Relaxed point defects in LaGaO3 (Pnma)

Each is one defect in a periodic cell, named by the atoms that it adds and removes. Nearby atoms may have rearranged, and its site needn't be the most stable one. Unless it was free, the lattice is the bulk crystal's, which may come from another functional.

One interstitial Cu atom (CuGa16La16O48, charge +1), loosely relaxed in r2SCAN:
81
Lattice="-11.0029 0 0 -5.5014 7.7815 5.5228 -5.5014 7.7815 -5.5228" pbc="T T T"
Ga -16.488 7.803 -5.475
O -9.484 8.054 -4.332
O -15.032 8.091 -4.219
O -12.275 8.036 -4.045
O -6.751 8.04 -4.015
O -13.729 5.832 -3.137
O -8.248 5.856 -3.079
La -11.214 5.826 -2.797
Ga -8.254 7.809 -2.802
La -16.429 9.739 -2.776
La -10.885 9.665 -2.771
Ga -8.227 3.902 -2.748
La -5.625 5.873 -2.723
Ga -13.788 7.802 -2.745
Ga -13.797 11.628 -2.72
O -8.284 9.716 -2.39
O -13.907 9.721 -2.299
O -9.816 4.152 -1.551
O -4.264 4.169 -1.588
O -9.864 7.566 -1.604
O -15.286 7.498 -1.502
O -9.734 11.918 -1.512
O -15.249 12.01 -1.495
O -12.54 4.125 -1.274
O -12.548 7.515 -1.271
O -17.997 11.947 -1.28
O -12.496 12.009 -1.265
O -6.999 4.245 -1.172
O -7.043 7.518 -1.227
O -5.524 1.855 -0.523
O -11.07 1.939 -0.372
O -16.531 9.752 -0.377
La -8.686 5.954 -0.281
O -11.105 9.746 -0.348
Ga -5.358 3.673 -0.154
La -8.189 1.914 0.022
La -2.608 1.891 -0.027
Ga -11.046 3.862 -0.004
La -13.831 5.83 -0.029
Ga -16.495 7.815 0.026
Ga -11.089 7.823 -0.03
La -8.103 9.736 0.019
La -13.678 9.753 0.047
Ga -16.493 11.681 -0.015
Ga -11.001 11.682 -0.005
La -19.286 13.598 0.001
La -13.855 13.615 -0.011
O -11.053 5.84 0.311
O -10.881 13.634 0.335
O -5.199 5.945 0.438
O -16.485 13.613 0.368
Cu -6.729 5.065 1.015
O -4.023 3.504 1.203
O -9.506 8.022 1.164
O -14.984 11.421 1.249
O -9.477 11.367 1.212
O -9.561 3.601 1.263
O -14.998 8.177 1.322
O -12.295 3.617 1.486
O -12.261 8.041 1.493
O -6.726 8.125 1.52
O -17.75 11.415 1.493
O -12.222 11.464 1.533
O -6.844 3.255 1.556
O -8.16 5.785 2.24
O -13.785 5.841 2.401
La -10.87 9.693 2.615
Ga -2.766 3.871 2.734
Ga -8.22 7.731 2.704
La -16.388 9.775 2.724
Ga -8.262 11.641 2.736
La -11.131 5.808 2.767
Ga -13.712 7.822 2.762
La -5.398 5.981 3.031
O -8.326 9.689 3.098
O -13.715 9.77 3.144
O -9.704 7.392 3.96
O -15.153 7.621 4.111
O -12.464 7.435 4.223
O -6.97 7.488 4.271
Ga -10.99 7.755 5.477

One interstitial Cu atom (CuGa16La16O48, charge +3), loosely relaxed in r2SCAN:
81
Lattice="-11.0029 0 0 -5.5014 7.7815 5.5228 -5.5014 7.7815 -5.5228" pbc="T T T"
O -9.529 8.091 -4.262
O -15.13 7.91 -4.117
O -6.819 8.09 -4.115
O -12.253 7.952 -4.003
O -13.713 5.811 -3.102
O -8.205 5.852 -3.148
Ga -13.742 3.884 -2.755
La -5.524 5.901 -2.785
Ga -8.253 7.809 -2.828
La -10.924 9.69 -2.777
La -11.075 5.871 -2.747
Ga -13.745 7.755 -2.694
La -16.476 9.664 -2.74
Ga -13.768 11.672 -2.7
O -13.798 9.712 -2.378
O -8.287 9.754 -2.424
O -4.224 4.184 -1.478
O -9.746 7.61 -1.521
O -15.21 11.965 -1.472
O -15.18 7.472 -1.409
O -6.87 7.652 -1.406
O -9.694 11.942 -1.445
O -12.424 11.97 -1.373
O -12.387 4.19 -1.335
O -9.528 4.214 -1.273
O -6.978 4.212 -1.261
O -12.47 7.469 -1.261
O -17.955 11.931 -1.291
O -10.994 1.943 -0.389
O -5.561 1.921 -0.402
O -16.463 9.746 -0.359
O -11.094 9.74 -0.394
La -8.217 1.332 -0.036
La -2.67 1.944 0.043
Ga -11.058 3.91 0.017
Cu -8.248 3.893 -0.001
Ga -5.439 3.874 -0.018
La -13.827 5.837 -0.043
La -8.284 6.451 0.037
Ga -16.454 7.802 0.013
Ga -11.061 7.814 0.013
La -13.698 9.71 0.044
La -8.17 9.873 -0.014
Ga -16.476 11.682 0.011
Ga -11.028 11.663 -0.012
La -19.333 13.472 0.012
La -13.799 13.635 -0.05
Ga -16.441 15.533 -0.014
O -5.503 5.839 0.39
O -10.938 5.862 0.404
O -16.406 13.605 0.391
O -11.036 13.599 0.357
O -9.518 3.572 1.259
O -6.969 3.571 1.273
O -4.109 3.592 1.333
O -15.068 8.067 1.348
O -9.538 8.145 1.261
O -9.549 11.413 1.29
O -6.853 8.096 1.383
O -17.81 11.401 1.442
O -15.077 11.376 1.371
O -12.273 3.599 1.476
O -12.29 8.077 1.498
O -12.293 11.379 1.472
O -13.729 5.822 2.355
O -8.22 5.848 2.356
Ga -13.747 7.75 2.732
La -16.46 9.712 2.728
La -10.922 9.728 2.724
Ga -13.734 11.674 2.699
Ga -13.758 3.9 2.754
La -11.079 5.836 2.801
La -5.541 5.855 2.796
Ga -8.254 7.816 2.79
O -13.781 9.718 3.167
O -8.269 9.744 3.167
O -9.71 7.489 4.025
O -15.147 7.469 4.139
O -6.932 7.501 4.174
O -12.463 7.421 4.262
Ga -5.545 7.762 5.509

One interstitial Cu atom (CuGa16La16O48, charge -1), loosely relaxed in r2SCAN:
81
Lattice="-11.0029 0 0 -5.5014 7.7815 5.5228 -5.5014 7.7815 -5.5228" pbc="T T T"
Cu -12.895 8.021 -4.418
O -9.447 8.081 -4.294
O -14.953 8.173 -4.211
O -6.698 8.066 -4.03
O -13.686 5.908 -3.166
O -8.234 5.868 -3.181
Ga -8.228 3.948 -2.8
Ga -13.736 3.971 -2.814
La -10.977 5.777 -2.82
La -5.609 5.865 -2.812
O -11.898 7.846 -2.762
Ga -8.257 7.805 -2.769
La -16.379 9.745 -2.791
La -10.83 9.804 -2.828
Ga -13.723 11.658 -2.747
O -8.263 9.739 -2.399
Ga -13.763 7.765 -2.318
O -13.87 9.741 -2.248
O -4.243 4.269 -1.572
O -15.416 7.453 -1.525
O -9.722 11.947 -1.542
O -15.17 11.992 -1.461
O -9.662 4.174 -1.418
O -9.687 7.476 -1.41
O -17.94 11.93 -1.358
O -12.453 4.164 -1.342
O -6.991 4.231 -1.305
O -7.019 7.524 -1.258
O -12.439 12.014 -1.31
O -5.355 2.047 -0.566
O -12.923 7.593 -0.623
O -10.985 1.989 -0.406
O -16.529 9.74 -0.375
O -11.014 9.747 -0.399
La -8.361 2.24 -0.167
La -19.3 13.57 -0.16
Ga -10.981 11.697 -0.05
La -13.864 13.676 -0.083
Ga -10.92 0.043 0.003
La -2.663 1.91 -0.023
Ga -11.045 3.947 -0.015
Ga -5.525 3.897 -0.047
La -13.922 5.676 0.018
La -8.347 5.918 -0.013
Ga -11.068 7.804 -0.008
Ga -5.508 7.781 0.011
La -8.157 9.725 -0.004
Ga -16.482 11.682 -0.036
La -13.641 9.779 0.154
O -10.995 5.865 0.347
O -16.393 13.589 0.327
O -10.901 13.654 0.315
O -5.513 5.823 0.423
O -4.005 3.591 1.198
O -9.473 8.057 1.24
O -9.487 11.426 1.206
O -9.588 3.693 1.343
O -15.064 8.094 1.312
O -15.067 11.428 1.338
O -12.31 3.603 1.418
O -6.817 3.55 1.428
O -17.787 11.404 1.425
O -6.763 8.086 1.475
O -12.246 11.48 1.452
O -12.142 8.201 1.604
O -13.843 5.807 2.338
O -8.172 5.856 2.395
Ga -13.735 3.886 2.716
La -11.013 5.827 2.743
Ga -13.707 7.78 2.705
Ga -8.235 7.808 2.742
La -16.448 9.745 2.695
La -10.825 9.796 2.651
La -5.562 5.895 2.813
O -13.798 9.773 3.033
O -8.251 9.769 3.085
O -12.382 7.231 3.952
O -9.672 7.526 4.035
O -15.174 7.551 4.038
O -6.939 7.563 4.238
Ga -11.062 7.871 5.38

One interstitial Cu atom (CuGa16La16O48, atomic moments summing to 0.9 μB), loosely relaxed in r2SCAN:
81
Lattice="-11.0029 0 0 -5.5014 7.7815 5.5228 -5.5014 7.7815 -5.5228" pbc="T T T"
Ga -16.484 7.8 -5.477
O -9.482 8.075 -4.33
O -15.018 8.1 -4.241
O -12.269 8.038 -4.031
O -6.748 8.029 -4.016
O -13.702 5.839 -3.147
O -8.287 5.873 -3.131
La -11.208 5.836 -2.779
Ga -8.253 7.801 -2.798
La -16.435 9.723 -2.786
La -10.833 9.671 -2.786
La -5.652 5.848 -2.725
Ga -13.803 7.805 -2.741
Ga -13.815 11.611 -2.699
O -8.237 9.709 -2.368
O -14.03 9.696 -2.235
O -9.845 4.147 -1.567
O -4.244 4.195 -1.605
O -9.852 7.558 -1.605
O -15.298 7.445 -1.515
O -9.733 11.926 -1.514
O -15.262 12.044 -1.503
O -12.551 4.123 -1.262
O -7.071 4.237 -1.347
O -12.547 7.528 -1.266
O -17.998 11.968 -1.272
O -7.039 7.49 -1.234
O -12.511 12.007 -1.242
O -5.507 1.839 -0.522
O -11.073 1.939 -0.367
O -16.556 9.75 -0.393
O -11.07 9.739 -0.37
La -8.646 5.922 -0.276
Ga -5.338 3.68 -0.168
La -8.174 1.925 0.018
La -2.601 1.902 -0.023
Ga -11.043 3.872 -0.008
La -13.853 5.835 -0.028
Ga -16.498 7.833 0.034
Ga -11.064 7.815 -0.037
La -8.117 9.732 0.035
Ga -16.498 11.683 -0.02
Ga -11.001 11.683 -0.019
La -19.301 13.618 0.002
La -13.859 13.628 -0.03
La -13.656 9.753 0.056
O -11.062 5.848 0.301
O -10.894 13.633 0.34
O -16.487 13.615 0.384
O -5.169 6.063 0.582
Cu -6.7 4.945 1.017
O -3.94 3.483 1.233
O -9.503 8.022 1.175
O -14.999 11.408 1.239
O -9.483 11.37 1.208
O -9.559 3.625 1.251
O -14.987 8.25 1.339
O -12.265 3.639 1.503
O -12.246 8.035 1.49
O -6.749 8.18 1.515
O -17.75 11.413 1.494
O -12.227 11.434 1.48
O -6.939 3.153 1.696
O -8.105 5.791 2.223
O -13.774 5.853 2.402
La -10.878 9.7 2.617
Ga -2.746 3.874 2.746
La -11.131 5.819 2.748
Ga -8.221 7.73 2.699
La -16.383 9.775 2.732
Ga -8.258 11.649 2.728
Ga -13.754 11.676 2.728
Ga -13.711 7.831 2.765
La -5.405 5.972 3.014
O -8.346 9.695 3.11
O -13.708 9.752 3.139
O -9.701 7.383 3.955
O -15.155 7.609 4.115
O -12.462 7.433 4.227
O -6.966 7.497 4.26
Ga -10.989 7.747 5.48

One interstitial Cu atom (CuGa16La16O48, charge +2, atomic moments summing to 0.9 μB), loosely relaxed in r2SCAN:
81
Lattice="-11.0029 0 0 -5.5014 7.7815 5.5228 -5.5014 7.7815 -5.5228" pbc="T T T"
O -9.533 8.111 -4.266
O -15.127 7.918 -4.118
O -6.824 8.106 -4.119
O -12.26 7.961 -4.007
O -8.214 5.866 -3.162
O -13.713 5.809 -3.11
La -5.539 5.877 -2.759
Ga -8.256 7.818 -2.833
La -16.463 9.687 -2.765
La -10.944 9.716 -2.797
Ga -13.74 3.886 -2.748
La -11.056 5.847 -2.728
Ga -13.744 7.746 -2.691
Ga -13.765 11.663 -2.726
O -13.787 9.698 -2.362
O -8.288 9.755 -2.414
O -4.206 4.175 -1.464
O -9.741 7.603 -1.517
O -15.198 11.971 -1.46
O -15.177 7.459 -1.407
O -6.873 7.646 -1.406
O -9.695 11.949 -1.446
O -12.438 11.976 -1.359
O -12.405 4.181 -1.317
O -9.595 4.224 -1.349
O -6.934 4.249 -1.317
O -12.466 7.452 -1.257
O -17.954 11.935 -1.29
O -10.999 1.933 -0.393
O -5.567 1.919 -0.408
O -16.467 9.746 -0.374
O -11.091 9.742 -0.4
La -8.217 1.366 -0.016
La -2.674 1.976 0.036
Ga -11.03 3.904 0.015
Cu -8.248 3.892 0
Ga -5.467 3.879 -0.017
La -13.826 5.807 -0.037
La -8.281 6.417 0.014
Ga -16.451 7.81 0.01
Ga -11.055 7.817 0.01
La -13.699 9.729 0.044
La -8.166 9.855 -0.012
Ga -16.47 11.68 0.012
Ga -11.032 11.666 -0.012
La -19.334 13.491 0.01
La -13.802 13.618 -0.044
Ga -16.446 15.529 -0.011
Ga -11.05 15.537 -0.011
O -5.5 5.849 0.392
O -10.932 5.864 0.407
O -16.41 13.604 0.399
O -11.034 13.599 0.372
O -9.563 3.533 1.316
O -6.902 3.56 1.349
O -4.093 3.601 1.317
O -15.064 8.078 1.349
O -9.535 8.145 1.256
O -9.547 11.411 1.289
O -6.849 8.096 1.383
O -17.807 11.395 1.444
O -15.063 11.37 1.358
O -12.292 3.608 1.463
O -12.286 8.08 1.499
O -12.303 11.373 1.46
O -8.228 5.852 2.348
O -13.726 5.826 2.361
Ga -2.757 3.898 2.747
Ga -13.747 7.751 2.739
La -16.444 9.724 2.732
La -10.932 9.741 2.73
Ga -13.736 11.682 2.726
La -11.066 5.823 2.793
La -5.554 5.842 2.789
Ga -8.254 7.814 2.782
O -13.771 9.712 3.175
O -8.272 9.739 3.16
O -9.713 7.485 4.023
O -15.151 7.468 4.14
O -6.935 7.487 4.172
O -12.465 7.42 4.265
